Relaxed structures from a DFT study of the Σ49 (9-14)[11-2] symmetric tilt grain boundary in bcc Ta

They can include metastable forms and reference structures, such as a clean host or a free molecule. Learned potentials proposed many of the starting structures, and made any amorphous part.

The cleaved cell (Ta156), relaxed in r2SCAN:
156
Lattice="13.4919 6.6781 0 -2.6984 6.6781 0 0 0 39.3847" pbc="T T F"
Ta 0.053 5.728 6.752
Ta 9.476 8.727 7.038
Ta 1.375 8.636 7.072
Ta 10.819 11.643 7.268
Ta 5.423 4.938 7.369
Ta 1.387 1.252 7.457
Ta 6.782 7.923 7.558
Ta 8.099 10.905 7.748
Ta 2.724 4.288 7.798
Ta 4.11 7.291 8.126
Ta 12.138 7.294 8.065
Ta 0.01 3.606 8.401
Ta 5.438 10.255 8.42
Ta 9.41 6.572 8.678
Ta 1.37 6.623 8.84
Ta 10.775 9.615 9.12
Ta 5.376 2.954 9.177
Ta -1.376 5.956 9.433
Ta 6.703 5.929 9.46
Ta 8.037 8.93 9.74
Ta 2.675 2.285 9.764
Ta 9.387 11.971 10.035
Ta 4.038 5.268 10.121
Ta -0.015 1.595 10.394
Ta 5.37 8.259 10.448
Ta 6.692 11.238 10.743
Ta 1.338 4.581 10.798
Ta 10.746 7.577 11.039
Ta 2.673 7.568 11.197
Ta -1.369 3.924 11.415
Ta 6.708 3.862 11.511
Ta -0.039 6.912 11.775
Ta 8.036 6.894 11.759
Ta 9.389 9.916 12.048
Ta 3.993 3.244 12.177
Ta 10.749 12.975 12.387
Ta 5.323 6.191 12.55
Ta 1.292 2.536 12.794
Ta 6.698 9.187 12.83
Ta 10.752 5.539 13.009
Ta 2.672 5.494 13.145
Ta 12.076 8.602 13.324
Ta 4.045 8.48 13.562
Ta 8.023 4.863 13.728
Ta -0.025 4.94 13.779
Ta 1.334 7.771 14.012
Ta 9.411 7.909 14.008
Ta 10.789 10.844 14.249
Ta 5.363 4.002 14.655
Ta 6.758 7.093 14.807
Ta 2.589 3.478 15.075
Ta 12.143 6.588 15.183
Ta -1.174 7.328 15.396
Ta 3.988 6.507 15.613
Ta 8.404 10.291 15.56
Ta -0.224 2.995 15.718
Ta 5.737 9.455 15.652
Ta 9.403 5.839 15.83
Ta 10.753 8.725 16.471
Ta 1.06 5.389 16.55
Ta 1.335 8.236 16.605
Ta 6.973 5.092 16.767
Ta 11.22 11.695 16.827
Ta 8.169 8.001 17.213
Ta 4.148 4.443 17.442
Ta 3.783 9.061 17.397
Ta -0.343 0.992 17.654
Ta 1.752 2.796 17.816
Ta 11.085 5.739 17.78
Ta 5.741 7.045 18.272
Ta 6.392 10.119 18.446
Ta 2.776 6.664 18.469
Ta -0.357 6.778 18.638
Ta 9.523 10.002 18.609
Ta -1.001 3.703 18.804
Ta 4.334 2.398 19.298
Ta 8.501 6.138 19.261
Ta 6.402 4.332 19.426
Ta 10.894 7.781 19.646
Ta 10.531 12.403 19.682
Ta 1.424 4.662 19.867
Ta 4.468 8.357 20.247
Ta 0.232 1.752 20.317
Ta 7.815 8.729 20.535
Ta 8.083 11.573 20.476
Ta 4.009 5.387 20.608
Ta 2.663 2.502 21.256
Ta -1.017 6.108 21.444
Ta 6.529 6.336 21.362
Ta 1.665 6.953 21.52
Ta 10.728 9.854 21.469
Ta 5.574 10.667 21.678
Ta 5.398 3.245 21.894
Ta 9.34 6.815 22.002
Ta 0.014 3.755 22.268
Ta 12.1 7.34 22.434
Ta 4.056 7.519 22.829
Ta 2.667 4.58 23.067
Ta 8.068 11.119 23.082
Ta 1.269 1.529 23.349
Ta 6.731 8.29 23.293
Ta 10.78 11.811 23.539
Ta 5.339 5.271 23.739
Ta 9.413 8.836 23.931
Ta 4.018 2.203 24.058
Ta -0.032 5.855 24.23
Ta 8.047 5.879 24.274
Ta 12.07 9.523 24.554
Ta 4.029 9.654 24.681
Ta 10.742 6.591 24.946
Ta 2.652 6.581 25.031
Ta 1.276 3.564 25.315
Ta 6.73 10.263 25.336
Ta -0.059 0.532 25.602
Ta 5.377 7.265 25.666
Ta 9.413 10.913 25.93
Ta 3.994 4.264 26.036
Ta -0.067 7.913 26.303
Ta 8.079 7.938 26.284
Ta -1.401 4.916 26.596
Ta 6.738 4.947 26.668
Ta 2.646 8.608 27.008
Ta 10.782 8.613 26.96
Ta 1.3 5.6 27.285
Ta 9.437 5.626 27.303
Ta -0.027 2.577 27.61
Ta 5.376 9.297 27.604
Ta 4.019 6.27 27.996
Ta 12.133 6.304 27.975
Ta 2.658 3.283 28.341
Ta 8.114 9.989 28.317
Ta 6.75 6.976 28.626
Ta -1.386 6.984 28.658
Ta 5.362 3.962 28.998
Ta 10.789 10.662 28.982
Ta 1.316 7.644 29.306
Ta 9.439 7.681 29.337
Ta -0.016 4.64 29.562
Ta 8.093 4.666 29.643
Ta 4.03 8.311 29.933
Ta 12.133 8.332 30.033
Ta 2.672 5.282 30.369
Ta 10.782 5.399 30.369
Ta 6.75 9.009 30.561
Ta 1.362 2.298 30.657
Ta 5.351 5.967 30.977
Ta 10.858 12.64 30.994
Ta 9.46 9.762 31.21
Ta 4.058 2.92 31.309
Ta 0.068 6.653 31.486
Ta 8.059 6.654 31.541
Ta -1.271 3.79 31.69
Ta 6.746 3.656 31.917
Ta 2.775 7.406 32.148
Ta 6.669 10.942 32.352
Ta 5.422 8.105 32.633
